Relaxed surfaces of RbO2Sc9Zr4 (P-6m2)

Miller indices refer to the conventional cell with roughly a = 3.3 Å, c = 38.0 Å. A slab's termination, or an adsorbate's site, needn't be the most stable one. Unless it was free, the lattice is the bulk crystal's, which may come from another functional.

A (0001) slab (4 O, 2 Rb, 18 Sc and 8 Zr atoms, net moment 6.6 μB), relaxed in r2SCAN with the first 22 atoms held:
32
Lattice="3.2694 0 0 0 5.6627 0 0 0 53.9773" pbc="T T F"
Zr 0 0 13.834
Zr 1.635 2.831 13.834
Sc 1.635 0.944 16.404
Sc 0 3.775 16.404
Sc 0 0 19.147
Sc 1.635 2.831 19.147
Zr 1.635 0.944 21.709
Zr 0 3.775 21.709
Sc 0 0 24.287
Sc 1.635 2.831 24.287
Sc 1.635 0.944 26.989
Sc 0 3.775 26.989
Sc 0 0 29.691
Sc 1.635 2.831 29.691
Zr 1.635 0.944 32.268
Zr 0 3.775 32.268
Sc 0 0 34.831
Sc 1.635 2.831 34.831
Sc 1.635 0.944 37.574
Sc 0 3.775 37.574
Zr 0 0 40.143
Zr 1.635 2.831 40.143
Rb 0 0.18 7.893
O 1.635 4.777 10.087
O 0 1.842 10.188
Sc 0 3.765 10.9
Sc 1.635 0.956 11.084
Sc 0 3.787 42.893
Sc 1.635 0.934 43.078
O 1.635 4.674 43.789
O 0 1.946 43.89
Rb 1.635 3.012 46.084

A (0001) slab (2 O, 1 Rb, 9 Sc and 4 Zr atoms, net moment 3.3 μB), relaxed in r2SCAN with the first 10 atoms held:
16
Lattice="3.2694 0 0 -1.6347 2.8313 0 0 0 51.8359" pbc="T T F"
Zr 0 0 13.834
Sc 1.635 0.944 16.404
Sc 0 0 19.147
Zr 1.635 0.944 21.709
Sc 0 0 24.287
Sc 1.635 0.944 26.989
Sc 0 0 29.691
Zr 1.635 0.944 32.268
Sc 0 0 34.831
Sc 1.635 0.944 37.574
Rb 0 0 8.039
O 0 1.888 10.061
Sc 1.635 0.944 11.127
Zr 0 0 40.078
Sc 1.635 0.944 43.079
O 0 1.888 43.731
